Relaxed structures: Ti3Mo2

The outermost plane of Ti on both faces of a (0001) film of Ti3Mo2 was replaced by V, Mn or Nb. The film has 10 atoms in its cell. They relaxed, at the in-plane lattice that an earlier step gave it.

A (0001) film of Ti3Mo2, about 9 Å thick ({111} on the underlying cubic axes), relaxed in PBEsol (our DFT code):
10
Lattice="4.4548 0 0 -2.2274 3.8579 0 0 0 20.9476" pbc="T T F"
Ti 0 0 6.615
Mo 2.227 1.286 7.347
Ti 0 2.572 8.2
Mo 0 0 9.199
Ti 2.227 1.286 9.904
Ti 0 2.572 11.044
Mo 0 0 11.749
Ti 2.227 1.286 12.748
Mo 0 2.572 13.601
Ti 0 0 14.333

A (0001) film of Ti3Mo2, about 9 Å thick ({111} on the underlying cubic axes), relaxed in r2SCAN (VASP):
10
Lattice="4.4548 0 0 -2.2274 3.8579 0 0 0 20.9476" pbc="T T F"
Ti 0 0 6.542
Mo 2.227 1.286 7.261
Ti 0 2.572 8.16
Mo 0 0 9.196
Ti 2.227 1.286 9.876
Ti 0 2.572 11.072
Mo 0 0 11.752
Ti 2.227 1.286 12.788
Mo 0 2.572 13.687
Ti 0 0 14.405

A (0001) film of Ti3Mo2, about 9 Å thick ({111} on the underlying cubic axes), with V for the outermost Ti, spin-polarized, relaxed in PBEsol (our DFT code):
10
Lattice="4.4548 0 0 -2.2274 3.8579 0 0 0 20.7188" pbc="T T F"
V 0 0 6.661
Mo 2.227 1.286 7.234
Ti 0 2.572 8.065
Mo 0 0 9.066
Ti 2.227 1.286 9.826
Ti 0 2.572 10.893
Mo 0 0 11.652
Ti 2.227 1.286 12.654
Mo 0 2.572 13.484
V 0 0 14.058

A (0001) film of Ti3Mo2, about 9 Å thick ({111} on the underlying cubic axes), with V for the outermost Ti, spin-polarized, relaxed in r2SCAN (VASP) (doubtful):
10
Lattice="4.4548 0 0 -2.2274 3.8579 0 0 0 20.7188" pbc="T T F"
V 0 0 6.498
Mo 2.227 1.286 7.143
Ti 0 2.572 8.031
Mo 0 0 9.069
Ti 2.227 1.286 9.762
Ti 0 2.572 10.957
Mo 0 0 11.65
Ti 2.227 1.286 12.687
Mo 0 2.572 13.576
V 0 0 14.221

A (0001) film of Ti3Mo2, about 9 Å thick ({111} on the underlying cubic axes), with Mn for the outermost Ti, relaxed in PBEsol (our DFT code):
10
Lattice="4.4548 0 0 -2.2274 3.8579 0 0 0 20.7188" pbc="T T F"
Mn 0 0 6.829
Mo 2.227 1.286 7.249
Ti 0 2.572 8.036
Mo 0 0 9.046
Ti 2.227 1.286 9.836
Ti 0 2.572 10.883
Mo 0 0 11.673
Ti 2.227 1.286 12.683
Mo 0 2.572 13.47
Mn 0 0 13.89

A (0001) film of Ti3Mo2, about 9 Å thick ({111} on the underlying cubic axes), with Mn for the outermost Ti, relaxed in r2SCAN (VASP):
10
Lattice="4.4548 0 0 -2.2274 3.8579 0 0 0 20.7188" pbc="T T F"
Mn 0 0 6.768
Mo 2.227 1.286 7.187
Ti 0 2.572 8.006
Mo 0 0 9.02
Ti 2.227 1.286 9.814
Ti 0 2.572 10.905
Mo 0 0 11.698
Ti 2.227 1.286 12.713
Mo 0 2.572 13.532
Mn 0 0 13.951

A (0001) film of Ti3Mo2, about 9 Å thick ({111} on the underlying cubic axes), with Nb for the outermost Ti, relaxed in PBEsol (our DFT code):
10
Lattice="4.4548 0 0 -2.2274 3.8579 0 0 0 20.7188" pbc="T T F"
Nb 0 0 6.505
Mo 2.227 1.286 7.218
Ti 0 2.572 8.063
Mo 0 0 9.067
Ti 2.227 1.286 9.824
Ti 0 2.572 10.895
Mo 0 0 11.651
Ti 2.227 1.286 12.656
Mo 0 2.572 13.501
Nb 0 0 14.214

A (0001) film of Ti3Mo2, about 9 Å thick ({111} on the underlying cubic axes), with Nb for the outermost Ti, relaxed in r2SCAN (VASP):
10
Lattice="4.4548 0 0 -2.2274 3.8579 0 0 0 20.7188" pbc="T T F"
Nb 0 0 6.43
Mo 2.227 1.286 7.139
Ti 0 2.572 8.028
Mo 0 0 9.045
Ti 2.227 1.286 9.791
Ti 0 2.572 10.927
Mo 0 0 11.674
Ti 2.227 1.286 12.691
Mo 0 2.572 13.58
Nb 0 0 14.289
